Relaxed surfaces of La4FeIr5 (C2/m)

Miller indices refer to the conventional cell with roughly a = 9.6 Å, b = 5.5 Å, c = 8.2 Å, beta = 90.5°. A slab's termination, or an adsorbate's site, needn't be the most stable one. Unless it was free, the lattice is the bulk crystal's, which may come from another functional.

A (001) slab (4 Fe, 20 Ir and 16 La atoms, net moment 0.7 μB), relaxed in r2SCAN with the first 18 atoms held:
40
Lattice="5.7865 0 0 0.0583 9.9886 0 0 0 30.693" pbc="T T F"
Fe 0.331 0.19 12.268
Fe 3.254 5.184 12.268
La 0.304 3.493 13.057
La 3.227 8.487 13.057
Ir 4.636 0.992 14.107
Ir 3.198 3.5 14.107
Ir 1.772 5.987 14.107
Ir 0.334 8.494 14.107
La 1.856 1.064 15.347
La 4.778 6.058 15.347
Ir 4.852 2.782 16.031
Ir 1.988 7.777 16.031
La 2.061 4.5 16.716
La 4.984 9.495 16.716
Ir 0.719 2.065 17.956
Ir 5.067 4.572 17.956
Ir 3.642 7.059 17.956
Ir 2.203 9.567 17.956
La 2.052 1.162 7.897
Ir 2.514 8.392 8.265
Ir 4.309 2.254 8.686
La 4.97 9.276 8.894
La 2.537 4.719 9.036
Ir 0.445 1.931 10.479
Ir 4.854 4.296 10.523
Ir 3.257 6.947 10.468
Ir 1.829 9.295 10.534
La 3.234 1.817 11.448
La 0.395 6.852 11.491
La 3.697 2.096 18.986
La 0.677 7.047 19.045
Fe 0.553 0.324 19.745
Fe 3.615 5.403 19.81
La 3.359 8.867 20.712
La 0.836 3.493 20.783
Ir 4.884 1.219 21.421
Ir 3.821 3.717 21.548
Ir 2.035 6.248 21.536
Ir 0.341 8.483 21.478
La 4.697 6.117 22.664
